Relaxed structures: In0.875Ga0.125As0.4375P0.5625/In0.3125Al0.6875As on InP(001)

Each layer is strained to the substrate's lattice, and an alloy is one quasirandom cell.

A superlattice of the two layers (Al15As35Ga2In31P13), relaxed in r2SCAN:
96
Lattice="8.3226 0 0 0 8.3226 0 0 0 34.9442" pbc="T T T"
In 4.178 8.307 0.717
In 8.303 8.295 0.692
In 0.027 4.192 0.839
In 4.139 4.18 0.787
P 6.242 0.005 2.185
As 2.077 8.303 2.238
P 2.112 4.191 2.312
P 6.217 4.163 2.252
In 2.107 2.099 3.749
In 6.216 2.059 3.699
In 6.186 6.271 3.688
In 2.145 6.236 3.809
As 8.313 2.086 5.248
As 8.29 6.236 5.211
As 4.17 1.98 5.344
P 4.203 6.341 5.292
In 4.192 4.228 6.725
Ga 4.198 8.244 6.725
In 8.294 4.18 6.783
In 8.297 8.302 6.77
P 6.128 8.299 8.115
P 6.225 4.172 8.216
As 2.192 8.204 8.193
As 2.098 4.272 8.295
In 6.173 2.052 9.591
In 6.224 6.259 9.643
In 2.141 2.048 9.673
Ga 2.102 6.266 9.723
P 0.081 6.27 11.026
P 4.186 2.077 11.146
As 8.292 2.051 11.116
P 4.082 6.242 11.054
In 4.19 8.297 12.549
In 0.006 4.229 12.565
In 4.156 4.183 12.554
In 8.289 8.25 12.627
P 2.089 4.17 14.024
P 6.232 4.197 14.023
As 2.114 8.313 14.105
P 6.204 8.28 14.093
In 6.213 2.104 15.484
In 2.104 2.152 15.555
In 2.154 6.169 15.573
In 6.166 6.209 15.579
As 8.304 2.092 17.043
As 0.01 6.227 17.025
As 4.177 2.196 17.141
P 4.147 6.123 17.142
In 4.135 8.274 18.53
In 0.014 4.173 18.599
Al 4.148 4.213 18.555
In 0.032 8.309 18.563
As 6.133 4.265 19.996
As 2.189 4.165 20.084
As 6.236 8.23 20.057
As 2.093 0.004 20.166
Al 6.227 6.232 21.44
Al 2.105 2.1 21.475
In 6.217 2.101 21.465
Al 2.097 6.229 21.469
As 4.18 6.245 22.822
As 8.305 6.231 22.796
As 0.094 2.089 22.903
As 4.064 2.082 22.947
Al 4.166 4.196 24.208
Al 8.317 4.19 24.199
Al 4.164 8.292 24.212
Al 8.318 8.293 24.203
As 2.079 4.273 25.502
As 2.089 8.216 25.524
As 6.23 0.003 25.588
As 6.242 4.161 25.567
Al 2.095 6.232 26.947
Al 6.225 6.23 26.942
In 2.101 2.094 26.953
Al 6.224 2.095 26.955
As 0.007 6.246 28.229
As 4.15 6.15 28.32
As 8.222 2.077 28.352
As 4.263 2.174 28.44
In 0.009 4.202 29.844
Al 4.159 4.2 29.836
In 0.003 8.282 29.857
In 4.161 8.288 29.857
As 2.182 4.168 31.332
As 6.143 4.289 31.268
As 2.079 0.002 31.446
As 6.246 8.213 31.404
Al 2.093 2.112 32.739
In 6.238 2.13 32.743
Al 2.096 6.219 32.742
Al 6.228 6.206 32.772
As 0.004 6.188 34.077
As 4.157 6.221 34.098
As 0.105 2.132 34.171
As 4.061 2.104 34.172
